Relaxed crystal structures

TaVN (P4/nmm), relaxed in r2SCAN:
{"group": "P4/nmm", "origin": 2, "cell": {"a": 3.051, "c": 7.43}, "sites": [["Ta", "2c", 0.25, 0.25, 0.1757], ["V", "2c", 0.25, 0.25, 0.5836], ["N", "2c", 0.25, 0.25, 0.8668]]}
